Relaxed structures from a DFT study of interstitial Al at the Lomer edge dislocation in Si (Fd-3m)

They can include metastable forms and reference structures, such as a clean host or a free molecule. Learned potentials proposed many of the starting structures, and made any amorphous part.

The host after the guest has left (Si560), relaxed in r2SCAN:
560
Lattice="19.118 -19.3038 -1.9265 19.1181 19.3038 1.9234 0 0 15.3992" pbc="T T T"
Si 19.228 -17.241 -0.004
Si 21.238 -15.858 -0.006
Si 17.428 -15.818 -0.016
Si 15.895 -11.691 -0.011
Si 19.637 -11.734 -0.008
Si 23.48 -11.712 -0.001
Si 12.121 -11.581 -0.013
Si 14.045 -10.313 -0.011
Si 17.783 -10.325 -0.009
Si 21.555 -10.334 -0.009
Si 25.458 -10.336 0.005
Si 8.28 -6.482 -0.008
Si 12.113 -6.485 -0.009
Si 15.816 -6.324 -0.01
Si 19.515 -6.193 -0.01
Si 23.388 -6.139 0
Si 10.198 -5.245 -0.007
Si 6.502 -5.027 -0.006
Si 13.892 -5.033 -0.008
Si 17.558 -4.818 -0.008
Si 21.368 -4.792 -0.006
Si 25.273 -4.695 0.011
Si 33.376 -4.724 0.023
Si 9.007 -1.246 -0.005
Si 11.385 -1.248 -0.005
Si 5.43 -0.763 -0.002
Si 14.952 -0.762 -0.007
Si 1.568 -0.705 0
Si 18.805 -0.699 -0.013
Si 22.66 -0.654 -0.023
Si 35.939 -0.668 0.003
Si 31.998 -0.581 0.042
Si 27.373 -5.957 0.073
Si 31.286 -5.982 0.074
Si 29.343 -4.469 0.226
Si 23.937 2.247 1.806
Si 18.904 -18.581 1.927
Si 17.6 -14.477 1.919
Si 21.41 -14.489 1.92
Si 19.547 -13.098 1.918
Si 23.404 -13.126 1.918
Si 15.831 -13.002 1.916
Si 10.196 -9.028 1.914
Si 14.044 -9.029 1.915
Si 17.778 -8.991 1.916
Si 21.548 -8.948 1.916
Si 25.455 -8.907 1.938
Si 29.321 -8.902 1.948
Si 8.269 -7.757 1.917
Si 12.125 -7.76 1.916
Si 15.885 -7.637 1.916
Si 19.617 -7.562 1.915
Si 23.462 -7.558 1.915
Si 10.195 -4 1.919
Si 6.6 -3.728 1.92
Si 13.788 -3.735 1.918
Si 17.333 -3.464 1.916
Si 21.104 -3.427 1.918
Si 24.956 -3.329 1.942
Si 8.514 -2.48 1.92
Si 11.877 -2.482 1.92
Si 5.016 -2.095 1.924
Si 15.362 -2.095 1.919
Si 19.116 -2.039 1.918
Si 22.912 -2.004 1.914
Si 35.676 -2.017 1.94
Si 7.95 1.904 1.923
Si 12.431 1.905 1.921
Si 3.961 2.03 1.923
Si 16.413 2.038 1.916
Si 20.252 2.08 1.904
Si 34.576 2.125 1.906
Si 27.616 2.364 1.921
Si 31.01 2.46 1.893
Si 10.19 3.126 1.924
Si 6.059 3.355 1.923
Si 14.319 3.358 1.922
Si 18.249 3.457 1.916
Si 21.995 3.571 1.868
Si 25.709 3.677 1.92
Si 32.941 3.713 1.908
Si 29.284 3.931 1.929
Si 8.263 7.511 1.932
Si 12.129 7.509 1.933
Si 16.031 7.589 1.927
Si 19.864 7.59 1.913
Si 23.619 7.614 1.913
Si 27.381 7.729 1.91
Si 10.197 8.96 1.939
Si 14.056 8.96 1.936
Si 17.949 8.979 1.923
Si 21.731 8.982 1.917
Si 25.462 9 1.913
Si 29.312 8.995 1.912
Si 23.694 12.989 1.917
Si 16.135 13.144 1.933
Si 19.997 13.109 1.922
Si 18.14 14.504 1.929
Si 21.948 14.489 1.922
Si 27.388 -7.449 1.962
Si 33.639 -3.372 1.963
Si 26.431 -1.535 2.024
Si 31.845 -1.89 2.057
Si 29.796 -3.136 2.547
Si 28.244 -1.582 3.555
Si 21.241 -15.856 3.849
Si 15.895 -11.691 3.842
Si 19.636 -11.735 3.845
Si 23.469 -11.731 3.844
Si 12.122 -11.582 3.837
Si 25.443 -10.37 3.844
Si 14.045 -10.313 3.84
Si 17.782 -10.326 3.842
Si 21.554 -10.339 3.843
Si 8.284 -6.483 3.843
Si 12.114 -6.487 3.842
Si 15.814 -6.326 3.843
Si 19.509 -6.199 3.842
Si 23.374 -6.167 3.84
Si 10.2 -5.245 3.845
Si 6.508 -5.027 3.846
Si 13.892 -5.034 3.843
Si 17.554 -4.819 3.842
Si 21.36 -4.798 3.838
Si 25.261 -4.74 3.84
Si 9.007 -1.247 3.845
Si 11.383 -1.249 3.846
Si 5.44 -0.761 3.849
Si 14.935 -0.76 3.845
Si 18.762 -0.695 3.843
Si 22.575 -0.638 3.835
Si 25.952 -0.132 3.8
Si 7.564 0.552 3.849
Si 12.816 0.555 3.847
Si 3.639 0.678 3.85
Si 16.726 0.688 3.845
Si 20.552 0.741 3.84
Si 34.22 0.839 3.847
Si 28.196 0.974 3.77
Si 24.059 1.136 3.841
Si 30.652 1.215 3.824
Si 6.18 4.752 3.849
Si 14.206 4.754 3.849
Si 18.093 4.823 3.843
Si 21.879 4.869 3.836
Si 25.61 4.996 3.833
Si 33.021 5.009 3.837
Si 29.305 5.209 3.828
Si 16.1 6.179 3.846
Si 19.941 6.235 3.842
Si 23.684 6.299 3.838
Si 31.229 6.447 3.835
Si 27.388 6.452 3.834
Si 21.737 10.317 3.842
Si 25.465 10.284 3.839
Si 19.897 11.743 3.848
Si 23.626 11.677 3.842
Si 22.159 15.843 3.848
Si 19.232 -17.238 3.853
Si 17.43 -15.817 3.856
Si 27.38 -6.026 3.914
Si 33.417 -4.744 3.904
Si 1.591 -0.7 3.852
Si 35.983 -0.652 3.86
Si 32.193 -0.503 3.928
Si 10.193 4.586 3.85
Si 8.236 6.052 3.851
Si 12.151 6.051 3.852
Si 14.074 10.381 3.872
Si 17.965 10.359 3.851
Si 16.056 11.747 3.861
Si 12.149 11.834 3.897
Si 18.373 15.865 3.857
Si 20.364 17.257 3.852
Si 31.383 -6.122 3.967
Si 29.449 -4.763 4.403
Si 26.648 -1.633 5.453
Si 25.024 -3.309 5.712
Si 31.696 -1.89 5.741
Si 27.636 2.327 5.699
Si 25.728 3.655 5.731
Si 29.283 3.92 5.718
Si 18.887 -18.584 5.777
Si 17.604 -14.474 5.781
Si 21.411 -14.488 5.776
Si 19.549 -13.096 5.775
Si 23.406 -13.126 5.776
Si 15.831 -13.003 5.768
Si 10.197 -9.029 5.765
Si 14.044 -9.03 5.767
Si 17.776 -8.994 5.769
Si 21.543 -8.952 5.769
Si 25.426 -8.959 5.774
Si 29.325 -8.937 5.786
Si 8.272 -7.756 5.769
Si 12.125 -7.761 5.768
Si 15.884 -7.638 5.768
Si 19.614 -7.565 5.767
Si 23.459 -7.567 5.766
Si 27.343 -7.534 5.777
Si 10.2 -3.999 5.77
Si 6.603 -3.727 5.772
Si 13.794 -3.733 5.769
Si 17.345 -3.463 5.767
Si 21.135 -3.426 5.758
Si 33.579 -3.285 5.78
Si 8.517 -2.479 5.772
Si 11.882 -2.481 5.771
Si 5.019 -2.094 5.774
Si 15.37 -2.094 5.769
Si 19.134 -2.04 5.764
Si 22.948 -1.996 5.756
Si 35.665 -2.019 5.78
Si 7.951 1.903 5.775
Si 12.432 1.905 5.775
Si 3.963 2.031 5.776
Si 16.414 2.038 5.775
Si 20.254 2.081 5.775
Si 34.581 2.127 5.791
Si 31.013 2.457 5.768
Si 10.192 3.125 5.777
Si 6.06 3.354 5.776
Si 14.32 3.358 5.777
Si 18.25 3.457 5.773
Si 21.991 3.579 5.808
Si 32.942 3.711 5.763
Si 8.26 7.493 5.778
Si 12.135 7.49 5.781
Si 16.046 7.569 5.775
Si 19.869 7.587 5.774
Si 23.62 7.614 5.762
Si 27.383 7.729 5.758
Si 10.199 8.931 5.785
Si 14.075 8.923 5.78
Si 17.954 8.974 5.777
Si 21.733 8.982 5.768
Si 25.464 9 5.764
Si 29.314 8.995 5.762
Si 23.703 12.987 5.769
Si 16.163 13.129 5.795
Si 20.013 13.105 5.776
Si 18.162 14.499 5.784
Si 21.96 14.489 5.774
Si 23.932 2.257 5.857
Si 29.358 -4.713 7.339
Si 25.294 -4.708 7.65
Si 26.625 -0.516 7.586
Si 32.072 -0.55 7.638
Si 19.227 -17.242 7.702
Si 21.238 -15.858 7.702
Si 17.422 -15.83 7.708
Si 15.893 -11.695 7.695
Si 19.636 -11.734 7.701
Si 23.471 -11.728 7.705
Si 12.116 -11.595 7.679
Si 25.445 -10.366 7.71
Si 14.039 -10.322 7.686
Si 17.78 -10.328 7.695
Si 21.554 -10.337 7.698
Si 8.283 -6.481 7.694
Si 12.115 -6.485 7.693
Si 15.817 -6.325 7.694
Si 19.518 -6.194 7.689
Si 23.397 -6.141 7.672
Si 27.35 -6.054 7.651
Si 31.334 -6.075 7.668
Si 10.2 -5.244 7.695
Si 6.505 -5.027 7.696
Si 13.894 -5.033 7.694
Si 17.561 -4.82 7.692
Si 21.376 -4.796 7.681
Si 33.377 -4.724 7.674
Si 9.011 -1.244 7.697
Si 11.389 -1.247 7.697
Si 5.435 -0.761 7.701
Si 14.957 -0.76 7.697
Si 1.577 -0.7 7.703
Si 18.815 -0.699 7.693
Si 22.677 -0.652 7.688
Si 35.952 -0.654 7.7
Si 7.563 0.552 7.701
Si 12.829 0.554 7.699
Si 3.632 0.677 7.702
Si 16.757 0.681 7.696
Si 20.619 0.728 7.691
Si 24.474 0.793 7.662
Si 34.153 0.791 7.712
Si 28.156 1.204 7.674
Si 30.548 1.191 7.681
Si 10.194 4.584 7.705
Si 6.18 4.751 7.702
Si 14.208 4.752 7.705
Si 18.094 4.823 7.703
Si 21.867 4.887 7.732
Si 25.629 4.984 7.66
Si 33.022 5.007 7.69
Si 29.292 5.179 7.656
Si 8.235 6.048 7.706
Si 12.152 6.047 7.709
Si 16.101 6.177 7.707
Si 19.933 6.247 7.716
Si 23.695 6.288 7.677
Si 31.217 6.427 7.672
Si 27.395 6.45 7.68
Si 14.127 10.304 7.73
Si 21.744 10.315 7.695
Si 25.47 10.283 7.691
Si 17.977 10.352 7.708
Si 12.223 11.709 7.75
Si 16.07 11.728 7.716
Si 19.905 11.74 7.702
Si 23.631 11.676 7.695
Si 22.161 15.846 7.698
Si 18.371 15.874 7.703
Si 20.366 17.259 7.7
Si 29.341 -3.127 9.388
Si 27.053 -1.903 9.505
Si 18.867 -18.59 9.624
Si 17.6 -14.481 9.63
Si 21.411 -14.487 9.628
Si 19.547 -13.099 9.627
Si 23.406 -13.122 9.632
Si 15.828 -13.01 9.62
Si 10.197 -9.03 9.614
Si 14.039 -9.037 9.614
Si 17.781 -8.989 9.617
Si 21.557 -8.935 9.614
Si 25.452 -8.909 9.621
Si 29.317 -8.902 9.626
Si 8.271 -7.757 9.618
Si 12.125 -7.761 9.617
Si 15.882 -7.642 9.617
Si 19.621 -7.559 9.615
Si 23.472 -7.54 9.607
Si 27.38 -7.456 9.62
Si 10.2 -3.997 9.62
Si 6.594 -3.724 9.621
Si 13.803 -3.731 9.619
Si 17.373 -3.461 9.616
Si 21.197 -3.428 9.608
Si 25.152 -3.334 9.587
Si 33.483 -3.342 9.611
Si 8.514 -2.478 9.621
Si 11.886 -2.481 9.621
Si 5.003 -2.095 9.624
Si 15.389 -2.097 9.619
Si 19.177 -2.047 9.614
Si 23.039 -2.014 9.603
Si 35.592 -2.015 9.617
Si 31.599 -1.886 9.557
Si 7.951 1.903 9.627
Si 12.44 1.904 9.626
Si 3.96 2.03 9.628
Si 16.433 2.033 9.623
Si 20.285 2.067 9.619
Si 24.079 2.11 9.6
Si 34.566 2.109 9.632
Si 27.625 2.449 9.59
Si 31.015 2.45 9.599
Si 10.194 3.125 9.63
Si 6.059 3.355 9.629
Si 14.332 3.355 9.629
Si 18.273 3.45 9.625
Si 22.091 3.478 9.613
Si 25.706 3.702 9.597
Si 32.937 3.701 9.614
Si 29.318 3.958 9.598
Si 8.26 7.493 9.634
Si 12.134 7.49 9.638
Si 16.051 7.564 9.645
Si 19.864 7.597 9.636
Si 23.631 7.608 9.605
Si 27.388 7.724 9.61
Si 10.197 8.932 9.639
Si 17.95 8.979 9.638
Si 21.74 8.976 9.616
Si 25.47 8.997 9.614
Si 29.316 8.992 9.612
Si 23.698 12.99 9.619
Si 16.136 13.148 9.627
Si 20.002 13.11 9.625
Si 18.144 14.502 9.624
Si 21.952 14.49 9.622
Si 14.081 8.913 9.66
Si 19.219 -17.247 11.548
Si 21.232 -15.86 11.549
Si 17.404 -15.848 11.547
Si 15.896 -11.69 11.54
Si 19.645 -11.724 11.543
Si 12.117 -11.59 11.543
Si 14.041 -10.319 11.543
Si 17.784 -10.324 11.541
Si 21.563 -10.323 11.543
Si 8.28 -6.48 11.542
Si 12.114 -6.484 11.541
Si 15.819 -6.324 11.539
Si 19.522 -6.191 11.539
Si 23.394 -6.145 11.537
Si 27.359 -6.001 11.544
Si 10.198 -5.244 11.544
Si 6.5 -5.027 11.544
Si 13.895 -5.033 11.542
Si 17.565 -4.82 11.54
Si 21.382 -4.797 11.536
Si 25.286 -4.717 11.53
Si 29.317 -4.537 11.488
Si 9.009 -1.244 11.546
Si 11.389 -1.247 11.546
Si 5.426 -0.762 11.55
Si 14.964 -0.762 11.544
Si 18.829 -0.703 11.54
Si 22.704 -0.661 11.529
Si 35.921 -0.668 11.546
Si 26.665 -0.561 11.482
Si 31.967 -0.568 11.528
Si 12.833 0.552 11.549
Si 16.767 0.677 11.545
Si 20.638 0.718 11.538
Si 24.515 0.767 11.512
Si 34.109 0.76 11.541
Si 28.127 1.222 11.516
Si 30.511 1.222 11.528
Si 21.906 4.84 11.528
Si 25.611 5.007 11.527
Si 33.02 4.998 11.541
Si 29.317 5.203 11.529
Si 19.959 6.216 11.542
Si 23.686 6.302 11.535
Si 27.4 6.447 11.534
Si 31.234 6.444 11.536
Si 21.741 10.314 11.543
Si 25.467 10.284 11.539
Si 19.897 11.741 11.548
Si 23.627 11.677 11.543
Si 22.135 15.847 11.547
Si 18.313 15.874 11.549
Si 20.329 17.257 11.548
Si 23.483 -11.708 11.552
Si 25.459 -10.33 11.558
Si 31.278 -6.005 11.555
Si 33.347 -4.72 11.55
Si 1.559 -0.705 11.55
Si 7.558 0.55 11.55
Si 3.621 0.674 11.551
Si 10.194 4.588 11.557
Si 6.181 4.754 11.555
Si 14.21 4.754 11.555
Si 18.103 4.816 11.553
Si 8.236 6.055 11.561
Si 12.152 6.052 11.563
Si 16.108 6.172 11.566
Si 14.067 10.384 11.56
Si 17.954 10.374 11.553
Si 12.141 11.837 11.561
Si 16.044 11.757 11.555
Si 24.05 2.131 13.416
Si 27.616 2.454 13.438
Si 22.075 3.493 13.445
Si 18.876 -18.589 13.474
Si 17.603 -14.475 13.458
Si 21.413 -14.484 13.471
Si 19.549 -13.094 13.462
Si 23.409 -13.116 13.473
Si 15.832 -13.003 13.463
Si 10.195 -9.028 13.464
Si 14.045 -9.027 13.464
Si 17.781 -8.989 13.465
Si 21.557 -8.936 13.47
Si 25.464 -8.885 13.488
Si 29.315 -8.879 13.495
Si 8.268 -7.757 13.466
Si 12.124 -7.761 13.465
Si 15.887 -7.636 13.464
Si 19.621 -7.559 13.465
Si 23.469 -7.539 13.471
Si 27.393 -7.411 13.509
Si 10.198 -3.998 13.469
Si 6.592 -3.725 13.469
Si 13.801 -3.732 13.467
Si 17.37 -3.462 13.465
Si 21.191 -3.427 13.462
Si 25.142 -3.327 13.462
Si 33.479 -3.337 13.485
Si 29.32 -3.078 13.534
Si 8.512 -2.48 13.469
Si 11.884 -2.482 13.47
Si 5 -2.097 13.473
Si 15.386 -2.097 13.468
Si 19.172 -2.047 13.465
Si 23.03 -2.01 13.458
Si 35.588 -2.016 13.476
Si 27.027 -1.876 13.462
Si 31.585 -1.888 13.488
Si 7.948 1.903 13.475
Si 12.438 1.904 13.474
Si 3.956 2.029 13.475
Si 16.429 2.033 13.469
Si 20.281 2.065 13.46
Si 34.535 2.084 13.473
Si 31.003 2.436 13.467
Si 10.192 3.125 13.479
Si 6.056 3.354 13.477
Si 14.328 3.355 13.476
Si 18.271 3.447 13.473
Si 25.696 3.706 13.453
Si 32.924 3.693 13.467
Si 29.314 3.956 13.458
Si 8.263 7.515 13.482
Si 12.127 7.513 13.484
Si 16.03 7.592 13.481
Si 19.861 7.596 13.454
Si 23.624 7.611 13.465
Si 27.385 7.726 13.458
Si 10.195 8.966 13.49
Si 14.053 8.964 13.492
Si 17.945 8.983 13.468
Si 21.734 8.979 13.468
Si 25.466 8.998 13.462
Si 29.314 8.993 13.463
Si 23.691 12.991 13.467
Si 19.99 13.112 13.472
Si 16.117 13.155 13.48
Si 18.127 14.504 13.474
Si 21.942 14.489 13.471
Si 26.532 -0.453 15.337
Si 24.424 0.829 15.342
Si 21.867 4.884 15.344
Si 7.559 0.55 15.398
Si 12.826 0.552 15.396
Si 3.626 0.674 15.399
Si 16.751 0.68 15.392
Si 20.61 0.726 15.387
Si 34.125 0.759 15.409
Si 28.118 1.22 15.36
Si 30.509 1.189 15.394
Si 10.193 4.593 15.402
Si 6.181 4.758 15.4
Si 14.203 4.76 15.399
Si 18.089 4.828 15.391
Si 25.618 4.993 15.391
Si 33.021 5.009 15.382
Si 29.294 5.187 15.395
Si 8.236 6.062 15.404
Si 12.149 6.061 15.405
Si 16.094 6.187 15.401
Si 19.932 6.245 15.373
Si 23.687 6.295 15.391
Si 31.219 6.433 15.394
Si 27.392 6.451 15.384
Si 21.734 10.318 15.391
Si 25.464 10.284 15.387
Si 14.053 10.407 15.419
Si 17.957 10.364 15.397
Si 19.892 11.744 15.396
Si 23.624 11.676 15.391
Si 16.046 11.753 15.404
Si 12.127 11.879 15.438
Si 22.133 15.846 15.397
Si 18.31 15.872 15.401
Si 20.326 17.256 15.399
